Relaxed structures from a DFT study of Mn on Cd's site at the I2 stacking fault on (0001) in CdSe (P63mc)

They can include metastable forms and reference structures, such as a clean host or a free molecule. Learned potentials proposed many of the starting structures, and made any amorphous part.

A guest at one site (Cd95MnSe96, net moment 5 μB), relaxed in r2SCAN:
192
Lattice="13.0197 -7.5169 0 0 15.0338 0 -2.1699 -1.2528 28.3137" pbc="T T T"
Cd 6.512 -3.759 -0.002
Mn 0.001 0.001 0.002
Cd 6.508 3.758 -0.001
Cd 0.001 7.519 -0.002
Se 0 0 2.558
Se 6.51 -3.758 2.658
Se 10.851 -3.762 2.656
Se 4.336 0.002 2.656
Se 8.68 0 2.656
Se 2.17 3.754 2.656
Se 6.511 3.759 2.658
Se 10.853 3.761 2.656
Se 0 7.516 2.658
Se 4.34 7.517 2.657
Se 8.684 7.519 2.656
Se 2.167 11.278 2.657
Cd 10.868 -6.274 3.519
Cd 4.339 -2.504 3.533
Cd 8.681 -2.506 3.535
Cd 2.151 1.242 3.519
Cd 6.508 1.253 3.535
Cd 10.851 1.255 3.535
Cd 0.001 5.01 3.534
Cd 4.339 5.01 3.535
Cd 8.682 5.013 3.534
Cd 2.17 8.771 3.535
Cd 6.512 8.769 3.535
Cd 0 12.55 3.519
Se 10.856 -6.267 6.181
Se 4.34 -2.505 6.194
Se 8.68 -2.505 6.196
Se 2.163 1.25 6.181
Se 6.508 1.253 6.196
Se 10.849 1.254 6.196
Se 0 5.012 6.194
Se 4.338 5.011 6.196
Se 8.679 5.011 6.194
Se 2.169 8.771 6.196
Se 6.51 8.77 6.196
Se 0 12.537 6.181
Cd 6.51 -3.758 7.076
Cd 10.85 -3.763 7.07
Cd 0 0.001 7.082
Cd 4.334 0.002 7.07
Cd 8.679 0.001 7.076
Cd 2.168 3.754 7.07
Cd 6.509 3.759 7.076
Cd 10.853 3.763 7.069
Cd 0 7.518 7.076
Cd 4.339 7.517 7.076
Cd 8.684 7.519 7.069
Cd 2.166 11.28 7.069
Se 6.509 -3.757 9.736
Se 10.849 -3.759 9.732
Se -0.001 0.001 9.74
Se 4.337 0.001 9.732
Se 8.679 0.001 9.737
Se 2.169 3.757 9.732
Se 6.509 3.759 9.736
Se 10.851 3.76 9.731
Se -0.001 7.517 9.736
Se 4.34 7.517 9.737
Se 8.681 7.519 9.731
Se 2.168 11.277 9.731
Cd 10.848 -6.262 10.615
Cd 4.338 -2.504 10.611
Cd 8.68 -2.505 10.613
Cd 2.17 1.254 10.617
Cd 6.507 1.253 10.613
Cd 10.849 1.255 10.613
Cd -0.001 5.01 10.612
Cd 4.338 5.011 10.613
Cd 8.681 5.013 10.61
Cd 2.169 8.772 10.613
Cd 6.511 8.77 10.613
Cd -0.001 12.528 10.615
Se 10.849 -6.263 13.274
Se 4.34 -2.505 13.272
Se 8.68 -2.504 13.273
Se 2.17 1.254 13.276
Se 6.508 1.253 13.273
Se 10.849 1.254 13.273
Se -0.001 5.013 13.272
Se 4.338 5.011 13.273
Se 8.679 5.012 13.27
Se 2.17 8.771 13.273
Se 6.51 8.77 13.273
Se 0 12.529 13.274
Cd 8.679 -5.009 14.155
Cd 2.17 -1.253 14.154
Cd 6.509 -1.252 14.155
Cd 10.849 -1.252 14.156
Cd -0.001 2.508 14.155
Cd 4.34 2.507 14.158
Cd 8.678 2.507 14.153
Cd 2.169 6.265 14.155
Cd 6.509 6.264 14.152
Cd 10.849 6.265 14.153
Cd 0 10.023 14.154
Cd 4.34 10.024 14.156
Se 8.68 -5.009 16.814
Se 2.17 -1.253 16.814
Se 6.509 -1.252 16.815
Se 10.849 -1.252 16.817
Se -0.001 2.508 16.814
Se 4.34 2.507 16.818
Se 8.678 2.506 16.813
Se 2.169 6.265 16.815
Se 6.509 6.264 16.813
Se 10.849 6.265 16.813
Se 0.001 10.023 16.814
Se 4.339 10.023 16.816
Cd 6.51 -3.758 17.7
Cd 10.849 -3.758 17.702
Cd 0 0.001 17.694
Cd 4.339 0 17.7
Cd 8.679 0.002 17.699
Cd 2.169 3.759 17.7
Cd 6.511 3.76 17.702
Cd 10.849 3.758 17.694
Cd 0 7.518 17.7
Cd 4.34 7.517 17.699
Cd 8.678 7.518 17.694
Cd 2.169 11.276 17.702
Se 6.513 -3.759 20.361
Se 10.85 -3.76 20.363
Se 0.001 0.001 20.355
Se 4.338 -0.001 20.361
Se 8.679 0.003 20.36
Se 2.167 3.758 20.361
Se 6.512 3.76 20.363
Se 10.85 3.758 20.354
Se 0.001 7.52 20.361
Se 4.342 7.515 20.36
Se 8.679 7.518 20.354
Se 2.168 11.277 20.363
Cd 8.68 -5.015 21.246
Cd 2.166 -1.251 21.246
Cd 6.51 -1.252 21.24
Cd 10.85 -1.252 21.237
Cd 0 2.502 21.246
Cd 4.34 2.506 21.237
Cd 8.683 2.509 21.246
Cd 2.17 6.265 21.24
Cd 6.514 6.266 21.246
Cd 10.85 6.265 21.229
Cd -0.003 10.026 21.246
Cd 4.34 10.023 21.237
Se 8.68 -5.021 23.907
Se 6.51 -1.253 23.901
Se 10.85 -1.254 23.898
Se 2.162 -1.247 23.907
Se 0.001 2.495 23.907
Se 4.342 2.507 23.898
Se 8.69 2.51 23.907
Se 2.171 6.265 23.901
Se 6.519 6.27 23.907
Se 10.85 6.264 23.888
Se -0.009 10.028 23.907
Se 4.339 10.023 23.897
Cd 6.51 -3.76 24.779
Cd 10.851 -3.76 24.774
Cd -0.012 -0.008 24.804
Cd 4.339 0.001 24.779
Cd 8.682 0.001 24.779
Cd 2.17 3.757 24.779
Cd 6.512 3.759 24.775
Cd 10.851 3.773 24.805
Cd -0.001 7.518 24.779
Cd 4.342 7.518 24.779
Cd 8.692 7.511 24.803
Cd 2.169 11.276 24.774
Se 6.523 -3.767 27.439
Se 10.85 -3.758 27.433
Se 4.326 -0.006 27.439
Se 8.682 0.015 27.439
Se 2.158 3.75 27.439
Se 6.51 3.758 27.434
Se -0.001 7.533 27.439
Se 4.354 7.511 27.439
Se 2.171 11.275 27.433
Se -0.082 -0.047 27.47
Se 10.85 3.854 27.47
Se 8.763 7.469 27.469
Cd 8.692 -5.036 28.309
Cd 2.143 -1.251 28.309
Cd 6.51 -1.252 28.309
Cd -0.012 2.482 28.309
Cd 8.696 2.528 28.309
Cd 2.17 6.264 28.309
Cd 6.538 6.266 28.309
Cd -0.015 10.046 28.31
